Relaxed structures: amorphous In31Zn26Ge23W20 oxide

A learned potential made each cell by melting and quenching, and DFT then relaxed it at 0 K.

A cell of the glass, with its volume free (Ge8In12O64W7Zn9), relaxed in r2SCAN+rVV10:
100
Lattice="10.8834 0 0 0 10.8834 0 0 0 10.8834" pbc="T T T"
W 0.042 7.954 0.132
Zn 4.109 8.151 0.311
O 1.584 3.951 0.433
Zn 7.71 9.264 0.371
O 6.828 4.269 0.521
O 6.279 7.794 0.531
O 9.748 2.398 0.816
O 3.084 6.547 0.777
O 9.244 7.738 0.761
Ge 4.929 0.05 1.083
In 7.601 6.082 1.103
O 3.551 9.799 1.127
O 0.77 0.463 1.325
O 4.235 1.642 1.38
W 10.443 4.302 1.441
Zn 5.563 3.254 1.54
O 6.853 1.501 1.572
O 0.949 8.44 1.699
O 0.309 5.899 1.772
O 8.634 10.281 2.011
In 2.483 2.588 2.156
O 8.965 4.692 2.378
In 2.038 10.087 2.517
O 5.877 10.162 2.463
O 3.715 4.155 2.584
O 0.5 3.266 2.697
In 10.556 1.304 2.839
Zn 5.949 8.166 2.817
W 7.45 0.45 2.866
O 7.251 6.836 2.996
Zn 0.554 7.22 3.167
O 6.214 3.741 3.35
O 4.221 7.883 3.466
O 1.89 1.123 3.561
O 8.683 1.679 3.589
O 9.77 7.74 4.047
Ge 4.667 4.197 4.073
O 10.691 10.471 4.177
O 6.406 0.972 4.475
In 8.472 6.082 4.452
O 7.782 9.811 4.497
Zn 7.389 2.906 4.634
O 1.577 6.617 4.632
O 2.47 9.538 4.57
Ge 9.485 9.321 4.775
O 4.17 2.642 4.851
O 10.25 4.954 4.893
Ge 3.819 8.447 5.033
O 4.598 5.55 5.114
In 1.465 0.345 5.465
O 7.268 4.71 5.514
W 0.816 5.519 5.828
O 5.204 9.377 5.833
Ge 6.466 10.666 5.811
O 2.155 4.402 6.109
O 8.343 2.383 6.266
O 0.099 1.752 6.365
Ge 4.396 2.19 6.504
O 9.833 9.129 6.471
O 3.473 7.642 6.596
O 8.431 6.65 6.839
O 2.854 1.35 6.861
O 5.523 0.916 6.958
In 3.904 5.535 7.056
O 7.649 10.445 7.092
Ge 7.322 5.277 7.16
O 0.61 6.684 7.221
W 9.769 2.688 7.26
O 1.551 10.237 7.294
O 10.669 4.305 7.415
O 4.733 3.583 7.49
Zn 8.298 8.544 7.64
In 0.454 8.664 7.845
O 5.89 5.953 7.919
Zn 4.56 8.661 7.913
O 8.293 4.214 8.218
W 2.653 0.463 8.604
O 6.54 8.633 8.555
In 9.741 5.828 8.731
O 2.655 5.314 8.783
In 6.924 0.207 8.935
O 9.57 1.933 8.883
O 9.823 7.874 9.032
O 3.383 9.77 9.056
O 3.899 1.535 9.265
Zn 5.107 3.087 9.353
O 1.244 1.065 9.482
O 6.718 2.144 9.466
Ge 6.231 7.138 9.49
O 4.466 7.273 9.498
O 7.733 6.308 9.823
O 8.627 10.456 10.043
O 0.517 9.447 10.127
O 0.868 6.589 10.213
In 8.211 3.175 10.335
In 10.362 0.588 10.546
O 9.808 4.698 10.583
W 2.758 5.178 10.567
O 5.858 10.39 10.615
O 4.246 4.192 10.671

A cell of the glass, with its volume free (Ge9In10O64W7Zn10), relaxed in r2SCAN+rVV10:
100
Lattice="10.9365 0 0 0 10.9365 0 0 0 10.9365" pbc="T T T"
O 2.052 2.727 0.047
In 3.235 4.632 0.084
In 6.414 5.141 0.298
O 8.546 9.586 0.296
O 6.568 0.35 0.43
O 3.093 8.879 0.436
O 9.97 3.901 0.538
O 0.191 9.691 0.465
In 8.574 2.273 0.652
O 6.101 8.556 0.683
Ge 0.061 0.438 0.863
Ge 9.835 5.716 0.912
O 6.746 3.16 1.075
O 4.702 6.06 1.117
O 8.058 6.092 1.099
O 10.725 7.25 1.064
O 3.965 0.512 1.286
Zn 4.444 8.016 1.589
O 9.459 0.748 1.698
In 1.327 8.508 1.808
In 2.557 2.056 2.027
O 3.568 3.772 2.004
O 1.284 0.523 2.099
Zn 8.869 9.916 2.275
Zn 5.515 0.188 2.421
O 9.897 5.4 2.726
O 2.848 7.28 2.778
Zn 7.841 6.094 3.026
O 7.183 10.214 3.043
O 8.566 2.94 3.112
Zn 6.493 3.069 3.057
In 4.135 5.438 3.089
O 10.451 9.132 3.061
O 0.462 3.136 3.172
O 4.792 9.113 3.34
O 6.142 4.928 3.498
O 5.45 1.635 3.719
W 9.939 3.833 3.876
O 1.823 9.331 3.929
O 7.285 7.588 4.199
Ge 6.41 9.109 4.176
O 10.049 0.308 4.625
O 4.636 6.896 4.713
W 3.244 8.125 4.656
W 0.082 9.765 4.738
O 3.152 4.641 4.755
O 8.446 5.2 4.778
O 0.189 5.334 5.011
Zn 5.723 1.127 5.506
In 6.38 5.793 5.452
O 2.105 7.061 5.535
O 9.863 3.07 5.562
O 10.045 8.589 5.643
Zn 8.907 1.382 5.682
O 6.362 10.038 5.677
W 1.772 4.922 5.83
In 9.438 6.644 5.804
O 3.781 9.28 5.855
O 1.413 3.243 6.18
O 1.064 10.271 6.305
O 7.251 1.686 6.623
O 7.612 6.859 6.821
O 5.386 4.761 6.88
O 4.46 0.876 7.024
Zn 0.035 2.484 7.353
In 5.173 9.861 7.457
O 9.607 1.102 7.646
O 1.865 5.506 7.586
O 10.368 6.455 7.604
O 1.775 1.252 7.899
O 5.307 7.85 7.968
O 3.476 3.513 8.097
O 2.706 9.119 8.118
Ge 7.932 1.21 8.208
Ge 3.48 1.8 8.174
W 1.379 10.286 8.195
Ge 6.871 7.153 8.356
Ge 4.814 4.766 8.507
O 10.767 9.557 8.669
O 7.047 10.639 8.683
O 0.103 3.817 8.798
W 0.523 5.879 8.902
O 6.507 5.653 9.188
O 3.746 5.937 9.368
Zn 3.583 7.844 9.413
O 7.809 8.224 9.379
O 1.272 7.358 9.512
O 7.652 2.236 9.603
O 4.157 1.231 9.721
O 4.868 9.714 9.711
O 1.97 10.772 9.944
O 9.805 6.112 9.992
O 5.053 3.855 10.101
In 9.971 8.315 10.234
O 10.615 1.621 10.503
Zn 5.783 2.071 10.499
Ge 0.46 3.303 10.479
W 6.864 9.706 10.508
O 1.185 5.061 10.64
Ge 3.581 10.589 10.701

A cell of the glass, with its volume free (Ge8In12O64W7Zn9), relaxed in r2SCAN+rVV10:
100
Lattice="10.9714 0 0 0 10.9714 0 0 0 10.9714" pbc="T T T"
O 7.652 4.926 0.033
Ge 0.2 8.85 0.323
O 4.754 8.928 0.315
O 9.432 8.689 0.382
O 7.179 10.15 0.583
In 6.941 1.312 0.845
O 5.444 2.931 0.852
O 3.323 1.366 1.016
Zn 6.015 4.766 1.003
O 4.532 5.954 0.951
Zn 4.225 10.65 1.076
O 9.201 0.502 1.478
In 2.755 5.199 1.536
O 9.391 6.26 1.744
O 7.066 7.579 1.804
In 4.925 7.591 2.079
O 0.395 8.88 2.113
In 8.419 9.422 2.138
O 5.545 0.716 2.353
O 7.978 2.585 2.422
O 1.106 4.628 2.468
O 0.083 2.299 2.641
Zn 4.441 2.297 2.574
O 2.717 7.509 2.651
O 6.899 5.121 2.847
Ge 8.09 6.518 2.927
O 3.586 3.893 3.035
Zn 10.635 5.569 3.01
O 4.67 9.459 2.959
W 9.59 1.504 3.05
W 1.496 8.53 3.538
O 2.143 10.181 3.694
O 7.465 10.694 3.726
Zn 1.772 3.485 3.848
O 8.63 8.035 3.775
O 10.11 0.085 4.007
O 5.903 3.107 4.048
W 7.583 3.705 4.043
W 5.67 10.592 3.993
O 8.934 5.254 4.143
O 5.019 6.579 4.135
O 0.42 7.001 4.134
O 8.991 2.51 4.574
Zn 4.481 4.681 4.559
O 4.733 0.828 4.877
O 1.932 1.996 4.952
In 0.883 0.237 5.222
O 0.474 9.116 5.228
O 5.695 9.188 5.297
O 2.443 4.919 5.355
Ge 4.704 7.698 5.438
O 2.954 8.126 5.422
In 9.719 7.991 5.59
Zn 1.541 6.582 5.701
O 7.341 4.054 5.86
In 3.309 1.774 6.464
O 4.439 3.872 6.527
O 8.211 6.858 6.523
O 8.374 9.487 6.712
O 10.391 0.568 6.788
O 2.157 0.021 6.894
In 9.022 5.023 6.906
O 10.916 6.558 6.883
O 5.149 7.205 7.035
Ge 2.882 4.689 7.087
O 10.432 3.63 7.233
Zn 2.722 9.019 7.165
O 7.694 1.444 7.284
O 5.062 1.154 7.42
W 8.846 0.114 7.488
In 6.218 3.032 7.52
O 2.51 6.339 7.635
In 6.928 8.051 7.623
O 2.098 3.272 7.779
O 1.113 8.583 8.239
O 7.72 4.207 8.416
Ge 0.353 3.447 8.73
W 0.622 6.838 8.707
O 6.189 9.866 8.746
Ge 4.747 0.102 8.802
O 3.506 9.818 8.787
In 1.568 0.007 8.94
O 9.815 6.806 9.102
O 1.042 5.128 9.202
O 9.172 10.729 9.181
O 3.195 1.357 9.278
O 0.389 1.757 9.347
O 5.048 3.273 9.281
O 7.056 7.705 9.761
Ge 8.4 3.724 9.965
O 10.109 3.936 10.055
O 5.321 0.727 10.379
O 8.189 2.037 10.359
Ge 6.283 9.162 10.423
W 3.965 2.507 10.545
Zn 9.994 0.963 10.573
O 0.967 7.435 10.596
O 0.637 10.43 10.724
In 8.622 6.782 10.844
O 2.823 3.823 10.888

A cell of the glass, with its volume free (Ge8In10O64W8Zn9), relaxed in r2SCAN+rVV10:
99
Lattice="11.0446 0 0 0 11.0446 0 0 0 11.0446" pbc="T T T"
O 4.72 3.064 0.092
O 7.71 7.086 0.39
O 1.21 4.801 0.476
O 4.181 8.281 0.461
Ge 1.431 6.558 0.72
O 10.187 0.135 0.804
Zn 2.811 3.111 0.854
In 5.953 1.302 0.956
O 9.231 4.298 0.966
O 10.89 7.281 1.131
O 5.525 5.277 1.249
O 1.704 1.541 1.421
Ge 6.582 6.674 1.607
O 7.433 10.926 1.728
O 4.624 10.605 1.907
O 2.099 9.405 2.009
O 2.489 6.692 2.122
W 3.887 9.02 2.076
In 9.546 5.928 2.233
W 9.103 10.963 2.27
Ge 5.067 4.056 2.478
O 5.54 7.798 2.526
O 5.901 2.545 2.554
O 3.286 3.891 2.564
In 0.448 8.474 2.896
O 9.507 9.321 2.89
O 7.638 6.245 2.955
Ge 1.467 1.335 3.117
O 9.052 1.359 3.306
O 0.28 0.06 3.52
O 0.171 6.454 3.558
In 2.002 5.193 3.654
O 0.814 2.798 3.804
O 2.975 0.795 3.947
O 5.424 4.855 4.01
O 3.783 8.613 4
Zn 9.898 2.822 4.141
O 9.262 4.597 4.06
In 5.021 6.898 4.372
Zn 7.342 4.817 4.479
O 0.876 9.008 4.922
O 3.169 6.296 5.233
O 9.124 7.634 5.185
Ge 0.214 10.611 5.298
In 10.355 5.917 5.427
O 1.061 4.737 5.476
W 3.443 0.891 5.739
O 5.189 1.173 5.845
O 6.519 6.472 5.791
In 2.561 8.24 5.846
O 6.846 9.245 5.839
O 2.986 2.631 6.027
O 7.31 3.455 5.974
O 9.703 10.554 6.011
O 1.253 0.75 6.102
Zn 0.924 2.865 6.101
O 9.965 2.523 6.207
W 7.705 7.81 6.261
O 3.282 10.131 6.363
Zn 5.863 2.691 6.866
Zn 2.318 5.365 6.854
O 0.307 7.119 6.896
Ge 8.754 3.64 6.979
O 9.206 5.281 7.039
In 9.291 0.787 7.557
O 2.668 7.075 7.839
O 3.327 0.926 7.863
O 1.54 3.884 7.93
O 1.281 9.288 7.878
O 8.144 7.765 8.003
O 7.411 10.893 8.034
Zn 3.065 2.743 8.297
O 4.906 3.35 8.344
O 8.499 2.621 8.407
W 2.584 10.388 8.497
W 0.728 7.387 8.613
O 3.865 9.304 8.896
O 10.539 0.369 9.119
O 0.296 5.727 9.231
O 6.024 8.394 9.253
O 10.48 8.277 9.421
W 6.744 10.027 9.458
O 8.052 4.869 9.62
O 5.559 5.848 9.561
Zn 7.398 6.765 9.552
In 4.015 7.268 9.636
Ge 1.272 4.257 9.728
O 3.129 5.041 9.781
Ge 4.778 4.301 9.858
O 10.644 3.176 10.01
O 2.097 2.656 10.108
O 1.992 10.838 10.101
Zn 9.982 9.918 10.153
O 5.648 0.116 10.312
O 1.924 7.47 10.3
W 8.829 3.528 10.437
O 8.117 9.754 10.509
In 0.578 1.287 10.661
O 7.742 2.222 10.987

A cell of the glass, with its volume free (Ge8In12O65W7Zn10), relaxed in r2SCAN+rVV10:
102
Lattice="11.1518 0 0 0 11.1518 0 0 0 11.1518" pbc="T T T"
O 10.028 1.79 0.123
O 1.742 3.79 0.198
O 1.233 9.299 0.242
O 9.484 9.342 0.543
O 6.545 9.518 0.484
O 4.483 1.105 0.719
Zn 0.744 2.206 0.742
O 1.028 6.516 0.924
Zn 10.974 8.105 1.075
Zn 5.239 8.228 1.173
O 8.651 3.954 1.332
O 6.071 5.034 1.439
O 1.699 0.662 1.6
Ge 9.127 2.213 1.647
O 3.848 9.591 1.615
In 5.654 2.92 1.669
W 3.492 0.171 1.826
O 7.365 1.672 1.82
O 9.325 7.037 2.139
O 10.795 2.833 2.274
In 7.747 5.701 2.421
O 3.645 3.747 2.636
O 6.365 7.523 2.624
O 9.512 0.653 2.719
O 11.01 9.016 2.846
In 0.271 11.041 3.221
O 4.088 0.918 3.324
O 6.061 10.38 3.377
Ge 9.699 8.071 3.524
In 7.633 0.463 3.572
O 5.974 3.488 3.73
Ge 6.549 8.785 3.806
O 8.843 3.059 3.938
O 0.271 4.823 3.879
W 10.705 3.249 4.149
O 8.315 9.09 4.074
O 2.069 10.508 4.242
W 4.059 4.148 4.307
O 0.66 1.753 4.352
O 7.886 5.366 4.498
O 5.12 5.672 4.731
Ge 7.333 3.647 4.897
O 10.153 7.146 4.906
O 2.649 4.991 5.106
O 1.69 7.777 5.079
O 5.565 8.441 5.235
In 3.378 0.676 5.276
O 7.215 1.682 5.253
Zn 0.645 6.141 5.251
O 10.968 10.301 5.347
O 3.942 2.729 5.353
W 1.459 9.354 5.805
Zn 8.578 6.648 5.934
O 10.534 3.266 5.989
Ge 5.29 6.879 5.969
Zn 11.144 1.159 6.211
O 3.129 9.839 6.411
O 6.732 3.839 6.518
Zn 9.316 10.176 6.591
O 7.313 10.526 6.621
O 4.878 0.628 6.719
Ge 6.638 0.968 6.801
O 1.845 1.085 6.769
O 6.709 6.752 6.977
O 8.902 8.398 6.998
O 0.728 5.566 7.109
O 3.891 6.88 7.065
O 9.656 0.777 7.263
In 2.691 5.207 7.296
O 0.837 9.049 7.471
O 9.146 5.738 7.609
Zn 7.082 8.782 7.596
In 10.535 4.196 7.895
O 3.119 3.357 8.056
In 7.29 4.935 8.154
In 4.125 10.457 8.186
Ge 2.075 1.919 8.289
O 6.587 1.758 8.375
Zn 9.674 7.415 8.451
O 5.472 8.998 8.622
O 0.544 2.536 8.848
O 5.226 5.127 8.945
In 4.903 2.737 8.979
O 8.943 3.309 8.953
In 4.297 7.337 9.115
O 3.343 1.042 9.188
In 9.71 1.313 9.236
O 2.835 9.055 9.231
O 0.324 10.923 9.39
O 2.445 5.987 9.491
O 8.06 8.14 9.546
O 11.082 7.852 9.642
W 1.032 9.308 9.638
O 8.224 11.03 9.756
O 10.779 5.109 10.034
O 7.471 5.435 10.22
Zn 8.969 4.245 10.65
W 1.247 5.39 10.74
W 8.048 9.516 10.684
Ge 5.79 5.235 10.802
O 5.226 3.479 10.86
O 4.899 6.824 11.012

A cell of the glass, with its volume free (Ge9In10O63W7Zn9), relaxed in r2SCAN+rVV10:
98
Lattice="11.0462 0 0 0 11.0462 0 0 0 11.0462" pbc="T T T"
O 5.705 5.692 0.189
O 10.139 0.821 0.337
W 10.785 2.581 0.326
O 9.364 5.88 0.288
O 2.464 10.36 0.307
Ge 2.204 6.607 0.418
O 5.41 9.476 0.433
O 7.91 10.444 0.45
In 6.857 3.662 0.483
O 0.853 7.669 0.492
O 1.535 2.099 0.744
O 4.34 0.895 0.829
Zn 0.855 9.621 0.877
W 3.422 2.366 1.001
Ge 7.078 8.921 1.135
O 3.636 7.348 1.15
O 4.824 3.558 1.452
O 1.891 5.213 1.503
Ge 5.049 6.453 1.694
O 8.733 8.265 1.675
O 7.142 1.979 1.755
Ge 7.78 0.391 1.883
O 10.344 3.25 1.861
O 6.332 7.539 2.119
In 8.626 6.225 2.238
O 7.439 4.58 2.26
O 11.038 9.709 2.552
O 6.815 10.146 2.694
O 3.047 2.483 2.831
O 10.63 6.464 2.922
O 9.078 0.908 3.007
Ge 1.165 5.704 3.051
Zn 8.077 3.003 3.297
O 4.62 5.666 3.267
In 4.865 3.523 3.584
Ge 10.406 10.981 3.641
O 1.981 7.152 3.761
O 0.79 0.811 3.996
In 10.915 8.188 4.05
In 1.563 2.607 4.336
O 1.192 4.561 4.299
O 8.32 6.986 4.268
O 6.477 2.716 4.443
Zn 5.963 10.084 4.409
O 3.998 10.468 4.476
O 9.24 3.776 4.749
In 3.747 6.906 4.811
O 9.662 9.8 4.751
O 5.695 7.945 4.948
O 3.489 3.186 5.209
O 1.354 9.4 5.154
W 7.22 7.179 5.625
W 2.862 10.03 5.779
O 9.225 1.241 5.915
O 10.632 7.146 5.927
Zn 6.792 1.7 5.977
O 6.719 10.851 5.993
O 0.391 2.557 6.183
O 6.856 5.567 6.23
W 9.64 3.006 6.282
O 3.612 8.515 6.463
O 3.585 5.737 6.562
In 8.667 10.382 6.608
Ge 3.597 3.962 6.753
O 8.044 8.245 6.806
O 2.539 0.343 6.89
O 7.86 2.784 7.273
O 5.062 3.367 7.51
W 10.852 7.869 7.525
O 10.504 9.618 7.468
O 9.905 4.293 7.565
Zn 1.343 1.684 7.678
O 2.326 3.418 7.811
Zn 6.725 4.333 7.785
O 1.503 7.677 7.907
In 3.52 7.146 8.262
O 5.514 6.823 8.49
O 8.737 0.185 8.717
O 9.942 6.995 8.835
Zn 7.973 1.889 9.134
Zn 4.745 2.219 9.079
O 0.294 1.299 9.193
O 4.396 0.362 9.28
O 7.499 5.251 9.299
Zn 2.093 4.198 9.535
In 9.585 4.9 9.528
O 3.62 8.823 9.465
Ge 10.197 0.067 9.703
O 6.417 2.664 9.833
O 2.648 6.004 9.871
Ge 6.518 6.602 9.868
O 10.735 9.541 10.21
O 3.454 3.07 10.336
O 0.37 4.001 10.283
O 9.081 2.996 10.437
O 7.406 7.975 10.499
W 4.038 10.173 10.531
In 9.729 7.854 10.904
